Relaxed surfaces of GaWCo6 (Fm-3m)

Miller indices refer to the conventional cell with roughly a = 7.1 Å. A slab's termination, or an adsorbate's site, needn't be the most stable one. Unless it was free, the lattice is the bulk crystal's, which may come from another functional.

A (111) slab (24 Co, 4 Ga and 4 W atoms, net moment 0.8 μB), relaxed in r2SCAN with the first 16 atoms held:
32
Lattice="5.0543 0 0 -2.5271 4.3771 0 0 0 29.4398" pbc="T T F"
Ga 0 2.918 11.538
Co 1.272 0.734 11.643
Co 3.783 0.734 11.643
Co 2.527 2.909 11.643
Co 0 1.466 13.656
W 2.527 1.459 13.734
Co -1.257 3.644 13.656
Co 1.257 3.644 13.656
Ga 0 0 15.705
Co -1.256 2.193 15.811
Co 1.256 2.193 15.811
Co 0 4.368 15.811
Co 1.257 0.726 17.824
Co 3.797 0.726 17.824
Co 2.527 2.925 17.824
W 0 2.918 17.902
Ga 2.527 1.459 7.302
Co 0 1.503 7.53
Co -1.226 3.626 7.53
Co 1.226 3.626 7.53
W 0 0 9.512
Co 2.527 0.015 9.512
Co 1.276 2.181 9.512
Co 3.778 2.181 9.512
Ga 2.527 1.459 19.855
Co 0 1.442 19.972
Co -1.278 3.656 19.972
Co 1.278 3.656 19.972
W 0 0 21.986
Co -1.243 2.2 21.966
Co 1.243 2.2 21.966
Co 0 4.354 21.966

A (331) slab (48 Co, 8 Ga and 8 W atoms, net moment 0.9 μB), relaxed in r2SCAN with the first 24 atoms held:
64
Lattice="5.0543 0 0 2.5271 11.0769 0 0 0 28.6983" pbc="T T F"
Ga 5.054 8.144 12.245
Co 1.256 2.688 12.311
Co 3.799 2.688 12.311
Co 2.527 8.217 12.321
Co 2.527 4.685 13.086
W 5.054 4.739 13.143
Co 3.797 10.216 13.094
Co 6.312 10.216 13.094
Ga 5.054 1.164 13.892
Co 2.527 1.237 13.968
Co 3.783 6.785 13.958
Co 6.326 6.785 13.958
Co 1.257 3.237 14.741
Co 3.797 3.237 14.741
Co 5.054 8.782 14.733
W 2.527 8.836 14.79
Ga 2.527 5.261 15.539
Co 5.054 5.334 15.615
Co 3.799 10.882 15.604
Co 6.31 10.882 15.604
Co 5.054 1.802 16.38
W 2.527 1.856 16.436
Co 3.785 7.334 16.388
Co 6.324 7.334 16.388
Co 1.297 1.608 7.552
Co 3.757 1.608 7.552
Co 2.527 3.545 8.22
W 5.054 3.6 8.251
Ga 2.527 10.944 8.911
Co 3.793 5.621 9.032
Co 6.316 5.621 9.032
Co 2.527 0.105 9.078
Co 1.229 2.08 9.848
Co 3.825 2.08 9.848
W 2.527 7.646 9.826
Co 5.054 7.559 9.754
Co 3.79 9.637 10.624
Co 6.318 9.637 10.624
Ga 2.527 4.089 10.655
Co 5.054 4.155 10.681
Co 5.054 0.572 11.441
Co 3.773 6.167 11.421
Co 6.335 6.167 11.421
W 2.527 0.628 11.482
Co 1.232 3.888 17.248
Co 3.822 3.888 17.248
Ga 5.054 9.378 17.177
Co 2.527 9.461 17.244
Co 2.527 5.913 18.025
Co 1.264 0.368 18.057
Co 3.79 0.368 18.057
W 5.054 5.93 18.124
Co 2.527 2.475 18.843
Co 3.76 8.023 18.853
Co 6.349 8.023 18.853
Ga 5.054 2.278 18.983
Co 1.304 4.424 19.612
Co 3.75 4.424 19.612
W 2.527 10.049 19.671
Co 5.054 10.021 19.666
Co 5.054 6.599 20.454
Ga 2.527 6.399 20.601
Co 3.822 8.558 21.135
Co 6.286 8.558 21.135

A (110) slab (60 Co, 10 Ga and 10 W atoms), relaxed in r2SCAN:
80
Lattice="8.8314 0 0 -2.8926 8.2626 0 0 0 27.3916" pbc="T T F"
Co 3.709 2.136 7.549
Co 5.12 4.109 7.536
Co -2.153 6.267 7.549
Co -0.742 8.241 7.536
Ga -1.367 4.043 8.499
Ga 1.603 8.174 8.499
Co 0.041 0.048 8.669
W 1.562 2.102 8.651
Co 5.835 2.102 8.688
Co 3.01 4.179 8.669
Co -0.027 6.234 8.688
W 4.532 6.233 8.651
Co 6.582 0.015 9.825
Co -0.685 2.076 9.822
Co 0.72 4.146 9.825
Co 2.285 6.208 9.822
Co 2.171 0.019 9.95
Co 3.719 2.047 9.969
Co 5.141 4.151 9.95
Co -2.143 6.178 9.969
Co 1.422 2.051 11.143
W 5.985 2.067 11.148
W 0.123 6.198 11.148
Co 4.391 6.182 11.143
Co -1.378 4.123 11.151
Ga 2.863 4.119 11.161
Co 1.592 8.254 11.151
Ga 5.832 8.251 11.161
Co -0.687 2.06 12.44
Co 3.724 2.072 12.427
Co 0.717 4.108 12.428
Co 5.134 4.106 12.433
Co -2.138 6.204 12.427
Co 2.282 6.191 12.44
Co -0.728 8.237 12.433
Co 3.687 8.24 12.428
Co 0.008 0.024 13.696
Co 5.876 2.029 13.696
W 1.523 2.079 13.696
Ga 7.327 4.089 13.696
Co 2.977 4.155 13.696
Co 0.014 6.16 13.696
W 4.492 6.21 13.696
Ga 1.465 8.221 13.696
Co -0.687 2.06 14.951
Co 3.724 2.072 14.964
Co 0.717 4.108 14.964
Co 5.134 4.106 14.958
Co -2.138 6.204 14.964
Co 2.282 6.191 14.951
Co -0.728 8.237 14.958
Co 3.687 8.24 14.964
Co 1.422 2.051 16.249
W 5.985 2.067 16.243
Co -1.378 4.123 16.241
Ga 2.863 4.119 16.23
W 0.123 6.198 16.243
Co 4.391 6.182 16.249
Co 1.592 8.254 16.241
Ga 5.832 8.251 16.23
Co 2.171 0.019 17.441
Co 3.719 2.047 17.422
Co 5.141 4.151 17.441
Co -2.143 6.178 17.422
Co 6.582 0.015 17.567
Co -0.685 2.076 17.569
Co 0.72 4.146 17.567
Co 2.285 6.208 17.569
Co 0.041 0.048 18.723
W 1.562 2.102 18.74
Co 5.835 2.102 18.703
Co 3.01 4.179 18.723
Co -0.027 6.234 18.703
W 4.532 6.233 18.74
Ga -1.367 4.043 18.893
Ga 1.603 8.174 18.893
Co 3.709 2.136 19.843
Co -2.153 6.267 19.843
Co 5.12 4.109 19.856
Co -0.742 8.241 19.856
